Relaxed point defects in BaSc2Se4 (Pnma)

Each is one defect in a periodic cell, named by the atoms that it adds and removes. Nearby atoms may have rearranged, and its site needn't be the most stable one. Unless it was free, the lattice is the bulk crystal's, which may come from another functional.

Se in place of one Ba atom (Ba11Sc24Se49, charge -2), loosely relaxed in r2SCAN:
84
Lattice="0 -12.0268 0 -12.4746 0 0 0 0 -14.5478" pbc="T T T"
Se -4.802 -11.029 -14.178
Se -4.805 -6.963 -14.161
Se -4.804 -3.067 -14.161
Se -1.047 -11.025 -13.564
Se -0.987 -6.967 -13.405
Se -0.987 -3.06 -13.405
Sc -7.25 -11.028 -13.141
Sc -7.267 -7.002 -13.132
Sc -7.267 -3.024 -13.132
Sc -11.751 -9.048 -13.036
Sc -11.752 -0.972 -13.041
Sc -11.699 -5.013 -12.946
Se -9.944 -11.027 -12.4
Se -9.918 -7.037 -12.385
Se -9.919 -2.99 -12.388
Ba -3.228 -9.023 -12.173
Ba -3.228 -1.009 -12.174
Ba -3.247 -5.016 -12.081
Se -6.598 -9.013 -11.448
Se -6.601 -5.013 -11.422
Se -6.597 -1.012 -11.446
Se -0.318 -9.014 -10.464
Se -0.319 -1.013 -10.467
Se -0.302 -5.01 -10.398
Ba -9.51 -9.018 -9.75
Ba -9.51 -1.009 -9.75
Ba -9.497 -5.014 -9.733
Se -3.705 -11.029 -9.547
Se -3.699 -7.016 -9.495
Se -3.698 -3.012 -9.493
Sc -5.489 -9.019 -8.892
Sc -5.489 -1.007 -8.891
Sc -5.483 -5.014 -8.823
Sc -0.99 -11.031 -8.742
Sc -0.985 -7.013 -8.683
Sc -0.985 -3.014 -8.681
Se -7.278 -11.027 -8.406
Se -7.282 -7.004 -8.394
Se -7.283 -3.023 -8.395
Se -10.965 -11.025 -7.656
Se -10.967 -7.009 -7.62
Se -10.964 -3.02 -7.62
Se -1.472 -9.033 -7.032
Se -1.478 -0.993 -7.029
Se -1.533 -5.014 -6.885
Se -5.221 -9.009 -6.289
Se -5.219 -1.019 -6.289
Se -5.151 -5.014 -6.177
Sc -11.532 -9.017 -5.903
Sc -11.535 -1.009 -5.907
Sc -6.875 -11.029 -5.784
Sc -11.54 -5.014 -5.842
Sc -6.951 -7.019 -5.746
Sc -6.951 -3.008 -5.748
Se -8.736 -9.067 -5.085
Se -8.782 -5.012 -5.118
Se -8.737 -0.959 -5.085
Ba -2.942 -7.392 -4.704
Ba -2.943 -2.64 -4.708
Se -12.247 -11.027 -4.235
Se -2.867 -11.028 -4.128
Se -12.136 -7.039 -4.136
Se -12.134 -2.989 -4.138
Se -5.227 -11.029 -3.279
Se -5.904 -7.038 -3.148
Se -5.905 -2.994 -3.149
Ba -9.38 -11.026 -2.48
Ba -9.222 -7.033 -2.488
Ba -9.22 -2.988 -2.488
Se -2.538 -5.012 -2.222
Sc -1.142 -11.031 -1.887
Se -2.585 -8.756 -1.655
Se -2.585 -1.275 -1.661
Sc -0.717 -6.961 -1.509
Sc -5.236 -5.015 -1.469
Sc -0.717 -3.071 -1.509
Sc -5.221 -8.958 -1.373
Sc -5.219 -1.073 -1.374
Se -11.513 -9.043 -1.147
Se -11.512 -0.987 -1.15
Se -11.368 -5.012 -1.046
Se -7.737 -9.057 -0.417
Se -7.74 -5.013 -0.39
Se -7.736 -0.972 -0.416

Se in place of one Ba atom (Ba11Sc24Se49, charge -4), loosely relaxed in r2SCAN:
84
Lattice="0 -12.0268 0 -12.4746 0 0 0 0 -14.5478" pbc="T T T"
Se -4.821 -11.035 -14.201
Se -4.825 -6.975 -14.181
Se -4.823 -3.061 -14.178
Se -1.034 -11.025 -13.58
Se -0.977 -6.954 -13.391
Se -0.987 -3.066 -13.401
Sc -7.259 -11.028 -13.124
Sc -11.756 -9.053 -13.056
Sc -7.254 -7.001 -13.125
Sc -7.258 -3.037 -13.12
Sc -11.758 -0.965 -13.06
Sc -11.69 -5.01 -12.947
Se -9.94 -11.026 -12.39
Se -9.918 -7.032 -12.372
Se -9.919 -2.997 -12.364
Ba -3.222 -9.021 -12.219
Ba -3.222 -1.01 -12.211
Ba -3.265 -5.018 -12.101
Se -6.582 -9.022 -11.433
Se -6.59 -5.017 -11.401
Se -6.581 -1.008 -11.434
Se -0.314 -9.003 -10.479
Se -0.317 -1.019 -10.478
Se -0.312 -5.009 -10.407
Ba -9.496 -9.008 -9.754
Ba -9.496 -1.021 -9.754
Ba -9.494 -5.016 -9.734
Se -3.692 -11.029 -9.565
Se -3.691 -7.03 -9.508
Se -3.691 -3.003 -9.508
Sc -5.48 -9.04 -8.872
Sc -5.482 -0.988 -8.874
Sc -0.961 -11.027 -8.751
Sc -5.456 -5.015 -8.81
Sc -0.972 -7.011 -8.674
Sc -0.976 -3.015 -8.673
Se -7.28 -11.028 -8.392
Se -7.26 -7.004 -8.4
Se -7.259 -3.027 -8.402
Se -10.933 -11.027 -7.716
Se -10.957 -6.995 -7.64
Se -10.956 -3.037 -7.643
Se -1.428 -9.049 -7.039
Se -1.43 -0.973 -7.037
Se -1.534 -5.012 -6.888
Se -5.221 -9.042 -6.273
Se -5.221 -0.989 -6.274
Se -5.111 -5.015 -6.179
Sc -11.458 -9.051 -5.898
Sc -11.54 -5.015 -5.85
Sc -11.454 -0.983 -5.903
Sc -6.914 -7.02 -5.752
Sc -6.917 -3.017 -5.753
Sc -6.919 -11.03 -5.682
Se -8.748 -9 -5.152
Se -8.75 -1.033 -5.159
Se -8.77 -5.016 -5.121
Ba -2.91 -7.576 -4.635
Ba -2.918 -2.448 -4.647
Se -11.862 -11.037 -4.244
Se -2.74 -10.947 -4.087
Se -12.122 -7.043 -4.143
Se -12.129 -2.986 -4.147
Se -5.908 -7.046 -3.157
Se -5.913 -3 -3.155
Se -6.122 -11.056 -3.089
Ba -9.229 -7.044 -2.491
Ba -9.233 -2.983 -2.495
Ba -9.28 -11.029 -2.431
Se -2.539 -5.009 -2.237
Sc -1.172 -11.003 -2.125
Se -2.616 -8.733 -1.562
Se -2.622 -1.262 -1.616
Sc -5.283 -9.064 -1.464
Sc -0.731 -6.973 -1.506
Sc -5.218 -5.022 -1.469
Sc -0.738 -3.046 -1.513
Sc -5.308 -0.998 -1.436
Se -11.5 -9.021 -1.156
Se -11.503 -1.006 -1.156
Se -11.379 -5.008 -1.049
Se -7.736 -5.016 -0.393
Se -7.762 -9.009 -0.335
Se -7.778 -1.03 -0.321

Se in place of one Ba atom (Ba11Sc24Se49, charge -1, atomic moments summing to 0.7 μB), loosely relaxed in r2SCAN:
84
Lattice="0 -12.0268 0 -12.4746 0 0 0 0 -14.5478" pbc="T T T"
Se -4.778 -11.032 -14.184
Se -4.769 -6.99 -14.178
Se -4.781 -3.067 -14.171
Se -1.049 -11.037 -13.541
Se -1.018 -6.998 -13.465
Se -1.005 -3.053 -13.431
Sc -7.236 -11.039 -13.134
Sc -7.258 -7.008 -13.128
Sc -7.257 -3.023 -13.132
Sc -11.746 -9.046 -13.034
Sc -11.748 -0.989 -13.019
Sc -11.717 -5.017 -12.95
Se -9.94 -11.035 -12.405
Se -9.925 -7.034 -12.391
Se -9.922 -3.001 -12.398
Ba -3.24 -9.032 -12.125
Ba -3.244 -5.024 -12.077
Ba -3.238 -1.019 -12.14
Se -6.595 -9.018 -11.444
Se -6.591 -5.017 -11.428
Se -6.591 -1.018 -11.44
Se -0.323 -9.023 -10.463
Se -0.324 -1.006 -10.453
Se -0.312 -5.01 -10.41
Ba -9.515 -9.022 -9.751
Ba -9.501 -5.01 -9.735
Ba -9.511 -1.01 -9.748
Se -3.707 -11.032 -9.52
Se -3.697 -7.018 -9.476
Se -3.695 -3.014 -9.476
Sc -5.495 -9.017 -8.88
Sc -5.485 -1.01 -8.868
Sc -5.486 -5.015 -8.833
Sc -1.003 -11.026 -8.717
Sc -0.979 -7.028 -8.695
Sc -0.985 -2.991 -8.683
Se -7.282 -11.03 -8.411
Se -7.287 -7.004 -8.399
Se -7.279 -3.018 -8.387
Se -10.977 -11.029 -7.636
Se -10.966 -7.011 -7.623
Se -10.972 -3.003 -7.618
Se -1.486 -9.028 -7.016
Se -1.504 -0.98 -6.981
Se -1.515 -5.011 -6.908
Se -5.223 -9.011 -6.278
Se -5.198 -1.005 -6.254
Se -5.169 -5.014 -6.185
Sc -11.54 -9.014 -5.901
Sc -11.516 -5.006 -5.853
Sc -11.556 -1 -5.887
Sc -6.893 -11.024 -5.804
Sc -6.966 -7.03 -5.754
Sc -6.957 -2.99 -5.741
Se -8.745 -9.066 -5.089
Se -8.781 -5.01 -5.122
Se -8.74 -0.952 -5.078
Ba -2.963 -7.247 -4.797
Ba -2.954 -2.806 -4.779
Se -12.282 -11 -4.197
Se -12.137 -7.03 -4.145
Se -12.131 -2.999 -4.136
Se -2.93 -10.716 -3.972
Se -5.298 -11.004 -3.26
Se -5.899 -7.045 -3.151
Se -5.896 -3.003 -3.148
Ba -9.372 -11.026 -2.481
Ba -9.208 -7.033 -2.493
Ba -9.205 -2.996 -2.49
Se -2.527 -5.039 -2.218
Sc -1.022 -11.111 -1.77
Se -2.578 -8.84 -1.8
Se -2.571 -1.275 -1.816
Sc -0.668 -6.948 -1.565
Sc -5.236 -5.025 -1.472
Sc -0.714 -3.077 -1.537
Sc -5.273 -8.958 -1.359
Sc -5.201 -1.091 -1.37
Se -11.495 -9.047 -1.137
Se -11.362 -5.019 -1.054
Se -11.492 -1 -1.132
Se -7.751 -9.058 -0.403
Se -7.724 -5.02 -0.385
Se -7.718 -0.973 -0.423

Se in place of one Ba atom (Ba11Sc24Se49, charge -3, atomic moments summing to 0.6 μB), relaxed in r2SCAN:
84
Lattice="0 -12.0268 0 -12.4746 0 0 0 0 -14.5478" pbc="T T T"
Se -4.83 -11.028 -14.179
Se -4.823 -6.971 -14.171
Se -4.822 -3.056 -14.173
Se -1.045 -11.026 -13.572
Se -0.998 -6.972 -13.418
Se -0.999 -3.053 -13.419
Sc -7.263 -11.028 -13.109
Sc -7.261 -6.996 -13.118
Sc -7.261 -3.032 -13.118
Sc -11.759 -0.968 -13.05
Sc -11.758 -9.051 -13.047
Sc -11.708 -5.011 -12.96
Se -9.952 -11.027 -12.386
Se -9.932 -7.028 -12.378
Se -9.931 -3 -12.377
Ba -3.236 -9.024 -12.195
Ba -3.237 -1.006 -12.193
Ba -3.264 -5.016 -12.1
Se -6.59 -9.013 -11.423
Se -6.594 -5.013 -11.395
Se -6.59 -1.013 -11.423
Se -0.318 -9.005 -10.479
Se -0.319 -1.02 -10.48
Se -0.315 -5.011 -10.418
Ba -9.499 -9.014 -9.753
Ba -9.5 -1.013 -9.754
Ba -9.492 -5.014 -9.739
Se -3.699 -11.028 -9.548
Se -3.697 -7.02 -9.498
Se -3.698 -3.01 -9.497
Sc -5.484 -9.035 -8.863
Sc -5.483 -0.992 -8.862
Sc -0.971 -11.03 -8.756
Sc -5.471 -5.014 -8.803
Sc -0.983 -7.01 -8.69
Sc -0.985 -3.019 -8.689
Se -7.278 -11.028 -8.377
Se -7.27 -7.007 -8.387
Se -7.269 -3.02 -8.387
Se -10.947 -11.027 -7.705
Se -10.96 -6.99 -7.645
Se -10.961 -3.04 -7.645
Se -1.438 -9.034 -7.052
Se -1.44 -0.993 -7.05
Se -1.537 -5.016 -6.888
Se -5.21 -9.034 -6.256
Se -5.207 -0.994 -6.256
Se -5.12 -5.014 -6.161
Sc -11.47 -9.016 -5.924
Sc -11.469 -1.011 -5.925
Sc -11.542 -5.016 -5.85
Sc -6.892 -11.029 -5.695
Sc -6.93 -7.017 -5.741
Sc -6.931 -3.01 -5.74
Se -8.754 -9.016 -5.137
Se -8.78 -5.013 -5.116
Se -8.755 -1.01 -5.138
Ba -2.924 -7.465 -4.687
Ba -2.927 -2.572 -4.693
Se -11.952 -11.028 -4.255
Se -2.415 -11.021 -4.196
Se -12.136 -7.047 -4.146
Se -12.135 -2.983 -4.149
Se -5.923 -11.028 -3.111
Se -5.92 -7.035 -3.148
Se -5.92 -2.998 -3.148
Ba -9.226 -11.025 -2.469
Ba -9.238 -7.037 -2.485
Ba -9.238 -2.986 -2.485
Se -2.549 -5.015 -2.231
Sc -1.045 -11.027 -1.956
Se -2.633 -8.8 -1.651
Se -2.631 -1.227 -1.662
Sc -0.751 -6.994 -1.52
Sc -5.243 -5.015 -1.458
Sc -0.752 -3.039 -1.522
Sc -5.308 -9.025 -1.414
Sc -5.307 -1.002 -1.417
Se -11.501 -9.05 -1.162
Se -11.503 -0.979 -1.164
Se -11.404 -5.014 -1.065
Se -7.752 -5.014 -0.383
Se -7.783 -9.014 -0.329
Se -7.782 -1.013 -0.328

Se in place of one Sc atom (Ba12Sc23Se49, charge +1), relaxed in r2SCAN:
84
Lattice="0 -12.0268 0 -12.4746 0 0 0 0 -14.5478" pbc="T T T"
Se -4.744 -7.008 -14.217
Se -4.744 -3.02 -14.219
Se -4.802 -11.027 -14.141
Se -1.045 -11.023 -13.464
Se -1.023 -7.01 -13.465
Se -1.021 -3.01 -13.465
Se -7.115 -11.027 -13.063
Sc -7.226 -6.98 -13.148
Sc -7.223 -3.043 -13.146
Sc -11.716 -9.006 -12.974
Sc -11.714 -5.009 -12.971
Sc -11.711 -1.008 -12.974
Se -9.917 -7.012 -12.376
Se -9.917 -3.01 -12.375
Se -9.948 -11.022 -12.343
Ba -3.222 -8.997 -12.086
Ba -3.245 -5.015 -12.107
Ba -3.22 -1.029 -12.087
Se -6.574 -9.034 -11.434
Se -6.561 -5.01 -11.415
Se -6.573 -0.987 -11.441
Se -0.324 -9.017 -10.412
Se -0.325 -5.009 -10.416
Se -0.322 -1.003 -10.413
Ba -9.51 -9.024 -9.703
Ba -9.497 -5.013 -9.711
Ba -9.511 -0.996 -9.702
Se -3.679 -11.025 -9.459
Se -3.692 -7.023 -9.452
Se -3.692 -3.001 -9.456
Sc -5.471 -5.008 -8.853
Sc -5.449 -9.045 -8.797
Sc -5.448 -0.972 -8.798
Sc -0.961 -11.025 -8.698
Sc -0.971 -7.013 -8.704
Sc -0.969 -3.007 -8.703
Se -7.254 -11.025 -8.354
Se -7.246 -7.037 -8.4
Se -7.248 -2.982 -8.398
Se -10.981 -11.024 -7.601
Se -10.985 -7.015 -7.603
Se -10.985 -3.009 -7.602
Se -1.503 -9.02 -6.938
Se -1.512 -5.009 -6.942
Se -1.502 -1.001 -6.937
Se -5.215 -9.022 -6.17
Se -5.229 -5.011 -6.198
Se -5.212 -1.004 -6.172
Sc -11.516 -9.023 -5.839
Sc -11.523 -5.012 -5.845
Sc -11.516 -0.999 -5.837
Sc -7.002 -11.028 -5.687
Sc -7.016 -7.018 -5.726
Sc -7.015 -3.008 -5.73
Se -8.796 -9.021 -5.103
Se -8.803 -5.012 -5.114
Se -8.796 -1.001 -5.102
Ba -2.974 -11.026 -4.823
Ba -2.986 -7.012 -4.836
Ba -2.983 -3.008 -4.834
Se -12.152 -11.025 -4.12
Se -12.164 -7.021 -4.127
Se -12.162 -3.004 -4.128
Se -5.934 -7.014 -3.155
Se -5.934 -3.016 -3.153
Se -5.904 -11.027 -3.136
Ba -9.246 -7.023 -2.463
Ba -9.237 -3.001 -2.466
Ba -9.22 -11.024 -2.436
Se -2.552 -5.012 -2.184
Se -2.571 -9.034 -2.142
Se -2.57 -0.993 -2.14
Sc -0.745 -11.03 -1.565
Sc -0.752 -7.015 -1.569
Sc -0.747 -3.017 -1.569
Sc -5.258 -8.973 -1.479
Sc -5.256 -1.052 -1.48
Sc -5.241 -5.015 -1.436
Se -11.444 -9.023 -1.08
Se -11.443 -5.014 -1.084
Se -11.442 -1.005 -1.081
Se -7.739 -5.012 -0.366
Se -7.692 -9.045 -0.308
Se -7.692 -0.978 -0.309

Se in place of one Sc atom (Ba12Sc23Se49, charge -1), loosely relaxed in r2SCAN:
84
Lattice="0 -12.0268 0 -12.4746 0 0 0 0 -14.5478" pbc="T T T"
Se -4.606 -11.035 -14.392
Se -4.747 -7.016 -14.24
Se -4.751 -3.023 -14.241
Se -1.083 -11.03 -13.485
Se -1.063 -7.023 -13.458
Se -1.061 -3.008 -13.46
Sc -7.269 -6.994 -13.238
Sc -7.272 -3.04 -13.238
Sc -11.737 -9.081 -12.966
Sc -11.749 -5.015 -12.983
Sc -11.734 -0.947 -12.965
Se -6.133 -11.032 -12.406
Se -9.96 -7.018 -12.385
Se -9.959 -3.014 -12.383
Se -10.064 -11.027 -12.321
Ba -3.282 -9.04 -12.085
Ba -3.281 -5.018 -12.118
Ba -3.278 -1.003 -12.083
Se -6.588 -5.013 -11.438
Se -6.537 -8.73 -11.298
Se -6.529 -1.298 -11.3
Se -0.38 -9.015 -10.402
Se -0.349 -5.016 -10.417
Se -0.379 -1.016 -10.401
Ba -9.52 -9.038 -9.754
Ba -9.508 -5.016 -9.752
Ba -9.522 -0.996 -9.754
Se -3.69 -11.029 -9.386
Se -3.673 -7 -9.421
Se -3.675 -3.034 -9.422
Sc -5.507 -5.016 -8.884
Sc -5.461 -8.999 -8.793
Sc -5.457 -1.029 -8.793
Sc -0.987 -11.031 -8.694
Sc -0.985 -7.018 -8.701
Sc -0.987 -3.017 -8.702
Se -7.254 -11.029 -8.391
Se -7.288 -7.015 -8.361
Se -7.288 -3.013 -8.363
Se -10.986 -11.031 -7.618
Se -10.984 -7.025 -7.622
Se -10.988 -3.011 -7.621
Se -1.5 -9.024 -6.92
Se -1.501 -5.015 -6.926
Se -1.497 -1.01 -6.921
Se -5.225 -9.022 -6.164
Se -5.214 -5.017 -6.231
Se -5.223 -1.014 -6.165
Sc -11.514 -5.019 -5.853
Sc -11.504 -9.03 -5.839
Sc -11.503 -1.005 -5.839
Sc -7.03 -11.033 -5.701
Sc -7.007 -7.01 -5.716
Sc -7.002 -3.024 -5.72
Se -8.801 -9.027 -5.1
Se -8.807 -5.016 -5.132
Se -8.8 -1.007 -5.1
Ba -2.994 -11.032 -4.827
Ba -2.989 -7.014 -4.838
Ba -2.988 -3.018 -4.838
Se -12.139 -11.031 -4.129
Se -12.166 -7.023 -4.138
Se -12.166 -3.014 -4.14
Se -5.944 -11.032 -3.185
Se -5.912 -6.975 -3.198
Se -5.913 -3.068 -3.198
Ba -9.248 -7.022 -2.47
Ba -9.247 -3.01 -2.473
Ba -9.181 -11.031 -2.322
Se -2.584 -9.027 -2.194
Se -2.555 -5.018 -2.196
Se -2.584 -1.01 -2.196
Sc -0.777 -11.035 -1.586
Sc -0.778 -7.041 -1.557
Sc -0.775 -3.003 -1.557
Sc -5.379 -8.958 -1.487
Sc -5.242 -5.02 -1.451
Sc -5.377 -1.079 -1.491
Se -11.476 -9.03 -1.083
Se -11.475 -5.019 -1.087
Se -11.476 -1.008 -1.084
Se -7.735 -8.95 -0.386
Se -7.751 -5.016 -0.416
Se -7.734 -1.082 -0.381

Se in place of one Sc atom (Ba12Sc23Se49, charge -3), relaxed in r2SCAN:
84
Lattice="0 -12.0268 0 -12.4746 0 0 0 0 -14.5478" pbc="T T T"
Se -4.702 -11.043 -14.282
Se -4.701 -7.003 -14.211
Se -4.68 -3.025 -14.218
Se -1.03 -11.02 -13.533
Se -1.099 -6.969 -13.487
Se -0.982 -2.972 -13.469
Se -9.085 -11.815 -13.416
Sc -7.181 -7.101 -13.115
Sc -7.158 -2.991 -13.084
Sc -11.53 -0.911 -13.068
Sc -11.83 -8.905 -12.981
Sc -11.721 -4.988 -12.965
Se -9.95 -7.012 -12.359
Se -9.909 -3.106 -12.344
Ba -3.34 -9.054 -12.131
Ba -3.254 -4.985 -12.084
Ba -3.255 -0.982 -12.135
Se -10.531 -10.789 -11.723
Se -6.542 -5.03 -11.393
Se -6.528 -8.934 -11.315
Se -6.431 -1.161 -11.327
Se -0.449 -8.946 -10.392
Se -0.321 -5.006 -10.402
Se -0.354 -1.043 -10.423
Ba -9.392 -1.01 -9.79
Ba -9.46 -5.006 -9.723
Ba -9.389 -8.909 -9.604
Se -3.666 -11.023 -9.438
Se -3.659 -6.98 -9.418
Se -3.634 -3.028 -9.4
Sc -5.497 -8.986 -8.919
Sc -5.484 -1.031 -8.917
Sc -5.477 -4.988 -8.846
Sc -0.974 -11.035 -8.749
Sc -1.001 -6.991 -8.688
Sc -0.96 -2.984 -8.711
Se -7.246 -11.025 -8.344
Se -7.237 -6.953 -8.277
Se -7.264 -3.026 -8.294
Se -10.959 -11.021 -7.638
Se -10.979 -6.994 -7.604
Se -10.944 -2.987 -7.63
Se -1.455 -9.027 -6.922
Se -1.458 -4.992 -6.91
Se -1.451 -0.984 -6.92
Se -5.176 -9.021 -6.205
Se -5.158 -5.005 -6.186
Se -5.173 -0.999 -6.199
Sc -11.446 -0.985 -5.85
Sc -11.459 -9.031 -5.839
Sc -11.46 -4.995 -5.849
Sc -6.958 -11.026 -5.69
Sc -6.926 -7.025 -5.655
Sc -6.928 -2.995 -5.666
Se -8.757 -9.026 -5.079
Se -8.753 -5.024 -5.126
Se -8.757 -0.993 -5.071
Ba -2.959 -11.017 -4.845
Ba -2.957 -7.019 -4.846
Ba -2.959 -3.001 -4.846
Se -12.131 -3.016 -4.163
Se -12.085 -11.017 -4.137
Se -12.106 -7.009 -4.141
Se -5.874 -11.025 -3.165
Se -5.846 -7.005 -3.16
Se -5.844 -3.028 -3.164
Ba -9.224 -3.095 -2.512
Ba -9.165 -7.009 -2.43
Ba -9.126 -11.039 -2.266
Se -2.506 -9.007 -2.237
Se -2.527 -5.028 -2.217
Se -2.508 -1.021 -2.248
Sc -0.74 -11.026 -1.594
Sc -0.74 -7.034 -1.6
Sc -0.751 -3.033 -1.567
Sc -5.293 -9.064 -1.371
Sc -5.257 -5.014 -1.427
Sc -5.179 -0.943 -1.405
Se -11.474 -1.055 -1.204
Se -11.43 -9.006 -1.07
Se -11.437 -5.032 -1.081
Se -7.658 -1.273 -0.544
Se -7.696 -8.909 -0.396
Se -7.691 -5.028 -0.318

Se in place of one Sc atom (Ba12Sc23Se49, charge -2, atomic moments summing to 0.7 μB), loosely relaxed in r2SCAN:
84
Lattice="0 -12.0268 0 -12.4746 0 0 0 0 -14.5478" pbc="T T T"
Se -4.691 -11.039 -14.276
Se -4.698 -6.999 -14.211
Se -4.681 -3.024 -14.218
Se -9.169 -11.844 -13.576
Se -1.028 -11.015 -13.507
Se -1.099 -6.96 -13.489
Se -0.999 -2.985 -13.472
Sc -7.174 -7.098 -13.116
Sc -7.147 -3.045 -13.061
Sc -11.584 -0.978 -13.054
Sc -11.827 -8.869 -12.983
Sc -11.719 -4.987 -12.965
Se -9.943 -7.006 -12.362
Se -9.905 -3.095 -12.338
Ba -3.335 -9.044 -12.114
Ba -3.26 -4.987 -12.07
Ba -3.268 -0.98 -12.121
Se -10.46 -10.812 -11.787
Se -6.538 -5.039 -11.375
Se -6.492 -1.119 -11.356
Se -6.531 -8.926 -11.316
Se -0.399 -8.973 -10.403
Se -0.317 -5.005 -10.405
Se -0.345 -1.034 -10.422
Ba -9.461 -5.012 -9.709
Ba -9.412 -1.022 -9.732
Ba -9.383 -8.907 -9.598
Se -3.667 -11.023 -9.438
Se -3.646 -6.984 -9.412
Se -3.641 -3.013 -9.405
Sc -5.489 -8.982 -8.909
Sc -5.492 -1.018 -8.916
Sc -5.462 -4.987 -8.824
Sc -0.973 -11.038 -8.736
Sc -0.983 -6.995 -8.69
Sc -0.956 -2.986 -8.709
Se -7.246 -11.021 -8.352
Se -7.23 -6.949 -8.277
Se -7.257 -3.029 -8.299
Se -10.959 -11.018 -7.636
Se -10.974 -6.995 -7.596
Se -10.948 -2.994 -7.616
Se -1.456 -9.025 -6.929
Se -1.459 -4.997 -6.918
Se -1.457 -0.987 -6.925
Se -5.181 -9.02 -6.203
Se -5.165 -5.001 -6.171
Se -5.181 -1.001 -6.207
Sc -11.464 -9.03 -5.838
Sc -11.466 -5.001 -5.842
Sc -11.456 -0.983 -5.846
Sc -6.958 -11.026 -5.696
Sc -6.936 -7.024 -5.654
Sc -6.942 -2.993 -5.668
Se -8.759 -9.025 -5.087
Se -8.761 -5.021 -5.114
Se -8.762 -0.993 -5.077
Ba -2.963 -2.999 -4.85
Ba -2.959 -11.016 -4.849
Ba -2.958 -7.019 -4.849
Se -12.135 -3.01 -4.156
Se -12.091 -11.015 -4.131
Se -12.108 -7.014 -4.134
Se -5.871 -11.026 -3.166
Se -5.851 -7.003 -3.156
Se -5.869 -3.009 -3.141
Ba -9.233 -3.081 -2.51
Ba -9.164 -7.017 -2.43
Ba -9.126 -11.024 -2.327
Se -2.51 -9.008 -2.223
Se -2.528 -5.026 -2.215
Se -2.498 -1.021 -2.247
Sc -0.742 -11.013 -1.582
Sc -0.737 -7.031 -1.603
Sc -0.75 -3.045 -1.574
Sc -5.283 -9.047 -1.39
Sc -5.244 -5.014 -1.427
Sc -5.136 -0.939 -1.424
Se -11.478 -1.047 -1.193
Se -11.425 -9.012 -1.063
Se -11.433 -5.031 -1.08
Se -7.614 -1.261 -0.513
Se -7.677 -8.926 -0.388
Se -7.692 -5.024 -0.32

Ba in place of one Se atom (Ba13Sc24Se47, charge +2), loosely relaxed in r2SCAN:
84
Lattice="0 -12.0268 0 -12.4746 0 0 0 0 -14.5478" pbc="T T T"
Se -4.702 -11.025 -14.247
Se -4.703 -7.007 -14.242
Se -4.704 -3.013 -14.244
Se -1.025 -11.024 -13.48
Se -1.023 -7.03 -13.371
Se -1.023 -2.988 -13.373
Sc -7.15 -11.025 -13.172
Sc -7.15 -6.989 -13.151
Sc -7.149 -3.032 -13.149
Sc -11.705 -9.036 -13.035
Sc -11.699 -0.985 -13.038
Sc -11.711 -5.008 -12.949
Se -9.889 -11.024 -12.456
Se -9.898 -6.988 -12.491
Se -9.899 -3.032 -12.485
Ba -3.253 -9.016 -12.134
Ba -3.259 -5.012 -12.068
Ba -3.252 -1.008 -12.134
Se -6.507 -9.008 -11.442
Se -6.547 -5.01 -11.398
Se -6.51 -1.01 -11.439
Se -0.293 -5.013 -10.388
Se -0.21 -9.122 -10.339
Se -0.22 -0.905 -10.345
Ba -9.379 -8.872 -10.028
Ba -9.385 -1.153 -10.02
Ba -9.514 -5.016 -9.707
Se -3.848 -11.029 -9.512
Se -3.651 -7.05 -9.404
Se -3.648 -2.977 -9.404
Sc -1.366 -11.026 -8.877
Sc -5.543 -8.933 -8.856
Sc -5.455 -5.011 -8.852
Sc -5.543 -1.097 -8.86
Sc -0.912 -7.01 -8.693
Sc -0.912 -3.013 -8.694
Se -7.283 -6.991 -8.363
Se -7.285 -3.035 -8.36
Se -7.465 -11.024 -8.347
Se -10.914 -7.095 -7.589
Se -10.912 -2.936 -7.597
Ba -10.488 -11.008 -7.216
Se -1.266 -9.136 -6.93
Se -1.465 -5.01 -6.947
Se -1.263 -0.883 -6.932
Se -5.208 -9.035 -6.225
Se -5.201 -5.012 -6.201
Se -5.211 -0.986 -6.228
Sc -11.446 -5.008 -5.902
Sc -6.921 -11.024 -5.661
Sc -6.986 -6.981 -5.701
Sc -6.986 -3.044 -5.699
Sc -11.573 -8.585 -5.456
Sc -11.564 -1.436 -5.467
Se -8.861 -9.026 -5.102
Se -8.775 -5.01 -5.061
Se -8.858 -0.994 -5.107
Ba -2.999 -7.02 -4.864
Ba -3.001 -2.997 -4.864
Ba -2.974 -11.027 -4.827
Se -12.019 -11.028 -4.255
Se -12.232 -6.744 -3.973
Se -12.236 -3.27 -3.98
Se -5.917 -11.023 -3.163
Se -5.921 -7.032 -3.171
Se -5.921 -2.994 -3.17
Ba -9.205 -11.025 -2.384
Ba -9.213 -6.983 -2.37
Ba -9.217 -3.036 -2.375
Se -2.531 -9.025 -2.217
Se -2.594 -5.014 -2.178
Se -2.534 -1.002 -2.215
Sc -0.764 -11.025 -1.566
Sc -5.24 -9.012 -1.455
Sc -0.834 -6.996 -1.459
Sc -5.254 -5.013 -1.47
Sc -0.839 -3.034 -1.458
Sc -5.242 -1.01 -1.457
Se -11.472 -9.011 -1.128
Se -11.478 -1.018 -1.13
Se -11.486 -5.012 -1.017
Se -7.691 -9.011 -0.349
Se -7.695 -5.008 -0.348
Se -7.691 -1.013 -0.347
